Relaxed structures: Bi(0001) on C-ended WC(0001) (tungsten carbide structure)

The metal film is strained to fit the substrate, and the learned potential PET-MAD placed it. DFT then relaxed the substrate's upper half and the film's two nearest planes, with the rest of the film rigid.

The strained film alone (42 Bi atoms), relaxed in r2SCAN+rVV10:
42
Lattice="11.6268 0 0 -5.8134 10.0691 0 0 0 30.8163" pbc="T T F"
Bi 4.04 3.473 14.244
Bi 1.6 5.33 14.643
Bi 5.488 7.412 14.747
Bi 8.785 3.381 15.211
Bi 2.073 9.477 15.17
Bi 0.468 0.285 15.261
Bi -1.797 7.615 15.307
Bi 6.034 4.175 16.498
Bi 3.104 7.048 16.602
Bi -0.794 5.119 16.712
Bi 3.859 1.968 16.78
Bi 9.658 1.063 16.943
Bi -4.283 8.098 17
Bi -0.258 9.519 17.048
Bi 7.223 1.396 19.553
Bi -0.251 2.834 19.553
Bi 3.901 4.273 19.553
Bi 8.054 5.711 19.553
Bi 0.579 7.149 19.553
Bi 4.732 8.588 19.553
Bi -2.743 10.026 19.553
Bi 0.579 0.437 21.166
Bi 4.732 1.875 21.166
Bi 8.884 3.314 21.166
Bi 1.41 4.752 21.166
Bi 5.562 6.191 21.166
Bi -1.912 7.629 21.166
Bi 2.24 9.067 21.166
Bi 9.714 0.916 23.564
Bi 2.24 2.355 23.564
Bi 6.393 3.793 23.564
Bi -1.082 5.232 23.564
Bi 3.071 6.67 23.564
Bi -4.404 8.108 23.564
Bi -0.251 9.547 23.564
Bi 7.223 1.396 25.177
Bi -0.251 2.834 25.177
Bi 3.901 4.273 25.177
Bi 8.054 5.711 25.177
Bi 0.579 7.149 25.177
Bi 4.732 8.588 25.177
Bi -2.743 10.026 25.177

The substrate's slab alone (48 C and 48 W atoms), relaxed in r2SCAN+rVV10:
96
Lattice="11.6268 0 0 -5.8134 10.0691 0 0 0 30.8163" pbc="T T F"
W 0 0 5.5
W 2.906 0 5.5
W 5.813 0 5.5
W 8.72 0 5.5
W -1.454 2.517 5.5
W 1.453 2.517 5.5
W 4.36 2.517 5.5
W 7.266 2.517 5.5
W -2.907 5.034 5.5
W 0 5.034 5.5
W 2.906 5.034 5.5
W 5.813 5.034 5.5
W -4.36 7.551 5.5
W -1.454 7.551 5.5
W 1.453 7.551 5.5
W 4.36 7.551 5.5
C 0 1.678 6.859
C 2.906 1.678 6.859
C 5.813 1.678 6.859
C 8.72 1.678 6.859
C -1.454 4.195 6.859
C 1.453 4.195 6.859
C 4.36 4.195 6.859
C 7.267 4.195 6.859
C -2.907 6.712 6.859
C 0 6.712 6.859
C 2.906 6.712 6.859
C 5.813 6.712 6.859
C -4.36 9.23 6.859
C -1.454 9.23 6.859
C 1.453 9.23 6.859
C 4.36 9.23 6.859
W 0 0 8.296
W 2.907 0 8.296
W 5.813 0 8.296
W 8.72 0 8.296
W -1.453 2.517 8.296
W 1.453 2.517 8.296
W 4.36 2.517 8.296
W 7.267 2.517 8.296
W -2.907 5.035 8.296
W 0 5.035 8.296
W 2.907 5.035 8.296
W 5.813 5.035 8.296
W -4.36 7.552 8.296
W -1.453 7.552 8.296
W 1.453 7.552 8.296
W 4.36 7.552 8.296
C 0 1.678 9.666
C 2.907 1.678 9.666
C 5.813 1.678 9.666
C 8.72 1.678 9.666
C -1.453 4.196 9.666
C 1.453 4.196 9.666
C 4.36 4.196 9.666
C 7.266 4.196 9.666
C -2.907 6.713 9.666
C 0 6.713 9.666
C 2.906 6.713 9.666
C 5.813 6.713 9.666
C -4.36 9.23 9.666
C -1.453 9.23 9.666
C 1.453 9.23 9.666
C 4.36 9.23 9.666
W 0 0 11.189
W 2.906 0 11.189
W 5.813 0 11.189
W 8.72 0 11.189
W -1.454 2.517 11.189
W 1.453 2.517 11.189
W 4.36 2.517 11.189
W 7.266 2.517 11.189
W -2.907 5.035 11.189
W 0 5.035 11.189
W 2.906 5.035 11.189
W 5.813 5.035 11.189
W -4.36 7.552 11.189
W -1.454 7.552 11.189
W 1.453 7.552 11.189
W 4.36 7.552 11.189
C -0.001 1.678 12.276
C 2.906 1.678 12.276
C 5.813 1.678 12.276
C 8.72 1.678 12.276
C -1.454 4.196 12.276
C 1.453 4.196 12.276
C 4.359 4.196 12.276
C 7.266 4.196 12.276
C -2.907 6.713 12.276
C -0.001 6.713 12.276
C 2.906 6.713 12.276
C 5.813 6.713 12.276
C -4.361 9.23 12.276
C -1.454 9.23 12.276
C 1.453 9.23 12.276
C 4.359 9.23 12.276

The strained film alone (42 Bi atoms), relaxed in r2SCAN+rVV10:
42
Lattice="11.6268 0 0 -5.8134 10.0691 0 0 0 30.8163" pbc="T T F"
Bi -0.005 1.039 14.287
Bi 4.147 2.478 14.287
Bi 8.3 3.916 14.287
Bi 0.825 5.355 14.287
Bi 4.978 6.793 14.287
Bi -2.497 8.231 14.287
Bi 1.656 9.67 14.287
Bi 4.977 0.081 15.951
Bi 9.13 1.519 15.951
Bi 1.655 2.957 15.951
Bi 5.808 4.396 15.951
Bi -1.666 5.834 15.951
Bi 2.486 7.273 15.951
Bi -4.988 8.711 15.951
Bi 2.489 0.56 18.56
Bi 6.641 1.998 18.56
Bi -0.833 3.437 18.56
Bi 3.319 4.875 18.56
Bi 7.471 6.314 18.56
Bi -0.003 7.752 18.56
Bi 4.149 9.191 18.56
Bi -0.003 1.039 20.173
Bi 4.15 2.478 20.173
Bi 8.302 3.916 20.173
Bi 0.828 5.355 20.173
Bi 4.98 6.793 20.173
Bi -2.494 8.232 20.173
Bi 1.658 9.67 20.173
Bi 4.98 0.081 22.571
Bi 9.132 1.519 22.571
Bi 1.658 2.957 22.571
Bi 5.81 4.396 22.571
Bi -1.664 5.834 22.571
Bi 2.489 7.273 22.571
Bi -4.986 8.711 22.571
Bi 2.489 0.56 24.184
Bi 6.641 1.998 24.184
Bi -0.833 3.437 24.184
Bi 3.319 4.875 24.184
Bi 7.471 6.314 24.184
Bi -0.003 7.752 24.184
Bi 4.149 9.191 24.184
